Relaxed point defects in SrSiO3 (C2/c)

Each is one defect in a periodic cell, named by the atoms that it adds and removes. Nearby atoms may have rearranged, and its site needn't be the most stable one. Unless it was free, the lattice is the bulk crystal's, which may come from another functional.

Si in place of one O atom (O53Si19Sr18, charge +5, atomic moments summing to 0.4 μB), loosely relaxed in r2SCAN:
90
Lattice="-4.0086 0 10.1278 12.3456 0 -0.0034 6.1728 10.7283 -0.0017" pbc="T T T"
Sr 11.157 8.875 0.008
Sr 3.031 1.596 0.074
Sr 7.339 1.865 0.137
Sr 5.126 5.311 0.085
O 13.532 3.091 0.87
O 7.314 6.416 0.943
O 13.432 10.1 1.046
O 5.093 3.121 1.106
O 15.324 6.381 1.088
O 11.32 6.712 1.136
O 17.469 10.29 1.13
O 9.304 2.894 1.157
O 9.067 10.051 1.188
Si 12.977 3.383 2.33
Si 6.735 6.807 2.368
O 6.505 8.45 2.389
O 3.792 1.372 2.543
O 6.442 1.371 2.537
Si 5.125 2.393 2.514
Si 11.345 5.992 2.546
O 5.195 6.167 2.471
Si 3.64 6.786 2.49
O 16.184 8.439 2.465
Si 5.169 9.442 2.468
O 11.281 9.797 2.547
Si 12.836 10.428 2.484
O 11.501 2.67 2.602
Si 9.906 3.284 2.572
O 10.072 4.934 2.572
O 12.724 5.003 2.568
Si 9.746 10.433 2.58
O 7.422 6.452 3.768
O 3.063 6.418 3.94
O 5.228 10.076 3.938
O 13.513 10.053 3.879
O 9.296 2.876 3.993
O 5.118 3.117 3.952
O 11.356 6.725 3.964
O 9.136 10.171 4.043
Sr 11.074 1.417 4.869
Sr 5.451 5.359 4.927
Sr 13.396 5.806 4.949
Sr 7.266 8.744 4.894
Sr 3.363 1.745 5.03
Sr 7.267 1.778 4.995
Sr 9.234 5.538 4.971
Sr 15.405 8.926 4.981
Sr 11.391 8.974 5.053
O 11.954 3.708 6.009
O 5.327 7.713 6.032
O 9.163 0.364 6.139
O 5.325 0.758 6.143
O 9.256 7.676 6.126
O 7.383 4.356 6.177
O 13.265 7.899 6.222
O 2.327 3.766 6.529
O 0.978 1.505 6.621
Si 0.901 3.105 6.935
O 4.298 5.65 7.23
O 7.954 9.653 7.245
Si 10.973 3.547 7.401
Si 4.675 7.339 7.432
O -1.719 1.991 7.471
O 3.166 8.047 7.524
Si 9.227 8.512 7.478
O 10.592 9.463 7.522
Si 4.755 0.361 7.584
O 3.228 1.087 7.645
Si 9.213 1.07 7.561
O 8.054 2.26 7.582
Si 7.942 3.912 7.592
O 9.681 4.461 7.578
O 1.7 5.871 7.642
Si 1.578 7.561 7.642
Si 2.976 4.845 7.704
Si 1.718 0.466 7.764
O 0.051 3.576 8.313
O 5.359 7.569 8.85
O 9.107 7.84 8.911
O -3.059 0.401 8.992
O 5.413 0.68 8.986
O 7.384 4.381 8.993
O 3.142 4.09 9.067
O 1.002 7.924 9.07
O 1.072 0.636 9.184
Sr 7.292 1.691 10.118
Sr 5.312 5.337 10.102
Sr 9.26 5.709 10.077
Sr 3.214 8.94 10.069
Sr 11.388 9.031 10.118

Si in place of one O atom (O53Si19Sr18, charge -1, atomic moments summing to 0.4 μB), loosely relaxed in r2SCAN:
90
Lattice="-4.0086 0 10.1278 12.3456 0 -0.0034 6.1728 10.7283 -0.0017" pbc="T T T"
Sr 11.3 8.814 0.03
Sr 3.034 1.5 0.274
O 7.299 6.406 1.032
O 11.278 6.578 1.016
O 9.119 2.888 1.132
O 13.558 2.951 1.061
O 13.563 10.034 1.123
O 17.529 10.277 1.099
O 5.065 3.032 1.157
O 15.174 6.482 1.264
O 9.149 9.928 1.301
O 11.359 2.628 2.442
Si 6.675 6.804 2.441
O 6.494 8.46 2.431
O 6.512 1.329 2.535
Si 9.802 3.245 2.524
Si 12.896 3.291 2.47
O 10.007 4.903 2.546
O 12.647 4.935 2.535
Si 11.314 5.944 2.475
O 5.124 6.185 2.465
O 16.197 8.51 2.504
Si 5.19 9.493 2.482
Si 12.945 10.403 2.543
Si 5.173 2.319 2.58
Si 3.601 6.863 2.593
O 11.412 9.731 2.585
O 3.879 1.25 2.665
Si 9.861 10.313 2.678
O 11.332 6.825 3.782
O 1.188 2.883 3.88
O 7.295 6.451 3.864
O 5.244 10.184 3.916
O 9.224 2.836 3.954
O 5.193 3.084 3.97
O 13.607 10.068 3.954
O 3.087 6.551 4.071
O 9.261 9.965 4.104
Sr -0.924 1.627 4.892
Sr 13.455 5.418 5.025
Sr 9.185 5.451 4.994
Sr 3.065 1.824 5.123
Sr 5.245 5.265 5.059
Sr 11.43 8.814 5.123
Sr 7.268 8.882 5.066
Sr 15.498 9.015 5.118
Sr 7.319 1.746 5.153
O 11.342 4.995 5.976
O 5.294 0.652 6.148
O 5.359 7.754 6.14
O 0.978 0.526 6.18
O 9.469 0.486 6.199
O 3.14 4.039 6.164
O 7.108 4.152 6.207
O 9.294 7.583 6.188
O 13.356 7.848 6.249
Si 10.951 4.581 7.481
O 9.248 4.753 7.549
Si 1.568 0.23 7.649
Si 4.668 0.274 7.568
O 3.117 0.902 7.607
Si 9.639 1.266 7.617
O 8.245 2.265 7.603
Si 7.85 3.884 7.603
Si 3.165 4.751 7.589
O 1.872 5.795 7.616
O 4.507 5.752 7.588
Si 4.743 7.408 7.568
O 3.212 8.065 7.591
Si 9.302 8.323 7.596
O 7.969 9.301 7.573
O 10.632 9.345 7.578
Si -0.677 2.483 7.731
Si 1.654 7.445 7.652
O 11.436 5.464 8.727
O -2.9 0.457 9.024
O 5.342 0.653 8.961
O 3.174 3.991 8.988
O 7.165 4.153 9.027
O 9.299 7.665 9.045
O 5.391 7.783 8.974
O 1.106 7.848 9.095
O 1.074 0.433 9.17
Sr 7.302 1.698 10.026
Sr 3.207 1.798 10.118
Sr 1.027 5.233 10.1
Sr 5.243 5.29 10.095
Sr 9.367 5.462 10.087
Sr 11.4 8.835 10.091
Sr 3.257 8.971 10.087

Si in place of one O atom (O53Si19Sr18, charge -3, atomic moments summing to 0.4 μB), loosely relaxed in r2SCAN:
90
Lattice="-4.0086 0 10.1278 12.3456 0 -0.0034 6.1728 10.7283 -0.0017" pbc="T T T"
Sr 11.222 1.71 0.04
Sr 9.248 5.346 0.028
Sr 11.253 8.862 0.013
Sr 7.224 9.009 0.005
Sr 7.244 1.833 0.087
Sr 3.062 1.912 0.104
Sr 5.059 5.278 0.108
Sr 13.477 5.402 0.06
Sr 15.437 8.943 0.086
O 13.173 2.89 0.753
O 5.39 3.045 1.045
O 7.315 6.507 1.075
O 11.241 6.685 1.135
O 15.245 6.746 1.079
O 13.457 10.059 1.054
O 17.482 10.245 1.133
O 9.194 2.872 1.193
O 9.136 9.968 1.186
Si 13.193 3.261 2.372
O 6.433 1.331 2.515
O 12.595 4.916 2.507
Si 11.303 5.922 2.535
Si 6.7 6.876 2.506
O 6.528 8.535 2.518
Si 5.131 9.471 2.54
O 11.35 9.684 2.532
Si 12.849 10.453 2.491
O 3.883 1.256 2.552
Si 4.972 2.597 2.57
O 11.415 2.648 2.615
Si 9.881 3.246 2.594
O 9.964 4.924 2.57
O 5.178 6.243 2.56
Si 3.478 6.576 2.614
O 3.863 8.457 2.575
Si 9.823 10.362 2.572
Si 3.055 4.101 2.666
O 7.395 6.507 3.897
O 11.33 6.679 3.944
O 13.533 10.033 3.886
O 5.199 10.248 3.944
O 9.225 2.891 4.017
O 9.223 10.002 4.015
O 5.464 2.973 4.094
O 2.978 6.775 4.175
Sr -0.967 1.706 4.999
Sr 7.276 1.712 4.994
Sr 3.139 1.871 5.011
Sr 5.173 5.216 5.001
Sr 13.463 5.432 4.997
Sr 7.243 8.941 5.035
Sr 15.468 9.029 5.011
Sr 9.236 5.409 5.057
Sr 11.41 8.866 5.051
O 5.288 0.61 6.132
O 11.505 4.216 6.095
O 9.353 0.489 6.185
O 0.964 0.717 6.198
O 7.167 4.287 6.203
O 9.288 7.608 6.183
O 5.359 7.837 6.16
O 3.098 3.97 6.265
O 13.244 7.826 6.277
Si 10.9 3.88 7.536
O 4.471 5.791 7.541
Si 1.59 0.324 7.616
Si 4.678 0.279 7.568
O 3.143 0.937 7.608
Si 9.346 1.216 7.602
O -1.674 2.23 7.6
O 8.024 2.236 7.609
Si 7.794 3.895 7.613
O 9.355 4.516 7.592
Si 3.15 4.772 7.635
O 1.833 5.796 7.634
Si 4.704 7.444 7.552
O 3.16 8.085 7.572
Si 9.289 8.348 7.595
O 7.98 9.391 7.578
O 10.618 9.353 7.602
Si 1.614 7.452 7.651
O 5.359 0.664 8.949
O -0.755 4.28 8.915
O -2.989 0.431 8.985
O 0.94 0.664 9.029
O 7.123 4.283 8.998
O 9.257 7.595 8.991
O 5.341 7.796 8.972
O 3.219 4.071 9.06
O 1.041 7.831 9.088

Si in place of one Sr atom (O54Si19Sr17, charge +2), loosely relaxed in r2SCAN:
90
Lattice="-4.0086 0 10.1278 12.3456 0 -0.0034 6.1728 10.7283 -0.0017" pbc="T T T"
Sr 5.184 5.364 0.041
Sr 15.412 8.981 -0.001
Sr 3.017 1.734 0.115
Sr 13.504 5.492 0.06
Sr 11.293 8.76 0.11
O 7.361 6.548 1.031
O 5.036 3.101 1.089
O 8.79 3.07 1.064
O 11.519 6.46 1.149
O 13.475 10.075 1.096
O 17.638 10.313 1.145
O 9.175 10.016 1.204
O 15.287 6.732 1.259
O 1.065 2.417 1.554
O 10.913 2.478 2.306
O 6.44 1.386 2.496
Si 5.116 2.389 2.509
Si 9.479 3.308 2.478
O 9.934 4.925 2.503
O 5.192 6.318 2.527
Si 6.774 6.871 2.474
Si 12.891 10.468 2.528
O 3.815 1.344 2.598
Si 11.348 5.769 2.58
Si 3.68 7.017 2.638
O 6.61 8.549 2.586
Si 5.347 9.598 2.552
O 11.355 9.792 2.614
Si 9.8 10.411 2.617
Si 12.437 2.874 2.709
O 3.991 8.682 2.736
O 12.506 4.533 2.851
O 8.849 3.054 3.901
O 5.111 3.152 3.913
O 7.417 6.434 3.867
O 11.4 6.654 3.903
O 13.591 10.158 3.937
O 9.171 10.075 4.05
O 5.496 10.437 3.981
O 3.064 6.658 4.067
O 0.241 2.183 4.256
Sr 3.134 1.904 5.034
Sr 7.108 1.911 5.006
Sr 5.27 5.324 5.039
Si -0.471 0.931 5.068
Sr 9.321 5.326 5.066
Sr 13.393 5.568 5.106
Sr 7.436 8.631 5.051
Sr 11.4 8.848 5.05
Sr 15.407 9.009 5.119
O 10.424 0.91 5.864
O 5.179 0.744 6.093
O 3.027 4.09 6.1
O 5.342 7.848 6.094
O 0.69 0.508 6.16
O 7.13 4.215 6.25
O 11.532 4.622 6.24
O 9.357 7.543 6.211
O 13.349 7.957 6.247
O 8.415 2.178 7.231
O 2.961 0.897 7.426
Si 9.877 1.408 7.384
Si 4.56 0.329 7.502
Si 3.113 4.816 7.524
O 4.473 5.795 7.491
Si 4.747 7.448 7.525
O 7.95 9.295 7.519
O 10.597 9.401 7.541
Si 1.476 0.18 7.593
Si 7.919 3.787 7.567
O 9.358 4.596 7.645
O 1.835 5.887 7.603
O 3.217 8.129 7.58
Si 9.326 8.325 7.596
Si 10.99 4.179 7.652
Si 1.65 7.537 7.656
O -1.362 2.52 7.806
O -2.605 0.359 8.567
O 5.179 0.746 8.91
O 3.127 4.048 8.914
O 5.433 7.76 8.932
O 0.872 0.563 8.997
O 7.253 3.902 9.017
O 9.352 7.66 9.04
O -0.81 4.656 9.071
O 1.069 7.931 9.083
Sr 7.156 1.66 10.034
Sr 3.068 1.873 10.045
Sr 5.261 5.285 10.031
Sr 3.333 9.039 10.043

Si in place of one Sr atom (O54Si19Sr17, charge +1, atomic moments summing to 0.6 μB), loosely relaxed in r2SCAN:
90
Lattice="-4.0086 0 10.1278 12.3456 0 -0.0034 6.1728 10.7283 -0.0017" pbc="T T T"
Sr 5.145 5.372 0.042
Sr 3.04 1.789 0.061
Sr 13.494 5.43 0.062
Sr 11.294 8.775 0.092
O 8.93 3.004 1.054
O 5.071 3.123 1.099
O 7.35 6.561 1.053
O 13.488 10.084 1.093
O 11.522 6.48 1.151
O 9.171 10.013 1.194
O 17.587 10.319 1.152
O 1.056 2.659 1.271
O 15.288 6.731 1.251
O 11.039 2.483 2.381
O 6.443 1.384 2.494
Si 5.12 2.39 2.509
Si 9.582 3.269 2.49
O 9.986 4.904 2.51
O 5.182 6.33 2.534
Si 6.755 6.901 2.491
Si 12.893 10.466 2.524
O 3.812 1.349 2.569
Si 12.6 2.919 2.624
Si 11.386 5.778 2.582
Si 3.666 7.026 2.642
O 6.576 8.578 2.589
Si 5.309 9.643 2.583
O 11.359 9.794 2.589
Si 9.803 10.414 2.6
O 12.582 4.591 2.827
O 3.967 8.688 2.753
O 8.859 3.036 3.873
O 5.106 3.148 3.913
O 7.408 6.471 3.882
O 11.408 6.66 3.91
O 13.58 10.146 3.933
O 0.684 2.128 4.014
O 9.194 10.062 4.034
O 5.462 10.488 3.99
O 3.053 6.637 4.062
Sr 3.067 1.892 5.014
Sr 7.126 1.897 5.003
Sr 5.263 5.325 5.049
Si -0.563 1.102 5.06
Sr 9.317 5.329 5.06
Sr 13.392 5.546 5.122
Sr 7.387 8.714 5.054
Sr 11.399 8.855 5.051
Sr 15.434 9.053 5.147
O 10.242 0.537 6.067
O 0.665 0.554 6.147
O 5.191 0.712 6.075
O 3.042 4.085 6.132
O 5.338 7.82 6.111
O 7.134 4.212 6.222
O 9.324 7.562 6.198
O 11.535 4.603 6.261
O 13.347 7.954 6.261
O 8.327 2.148 7.271
O 2.967 0.91 7.413
Si 9.76 1.293 7.449
Si 4.559 0.331 7.488
O 4.475 5.791 7.526
Si 4.745 7.444 7.548
O 7.935 9.325 7.519
O 10.582 9.401 7.547
Si 1.456 0.223 7.562
Si 7.891 3.774 7.557
Si 10.967 4.08 7.637
O 9.35 4.551 7.638
Si 3.118 4.813 7.552
O 1.838 5.882 7.622
O 3.215 8.128 7.611
Si 9.3 8.335 7.589
O -1.434 2.424 7.73
Si 1.649 7.533 7.665
O -2.777 0.442 8.791
O 5.191 0.751 8.891
O 0.891 0.594 8.991
O 7.209 3.95 8.992
O 3.128 4.057 8.951
O 9.326 7.645 9.023
O 5.434 7.763 8.95
O -0.817 4.498 9.08
O 1.053 7.916 9.091
Sr 7.213 1.684 10.026
Sr 3.119 1.871 10.059
Sr 5.272 5.286 10.065
Sr 3.306 9.049 10.082
Sr 11.402 8.994 10.117
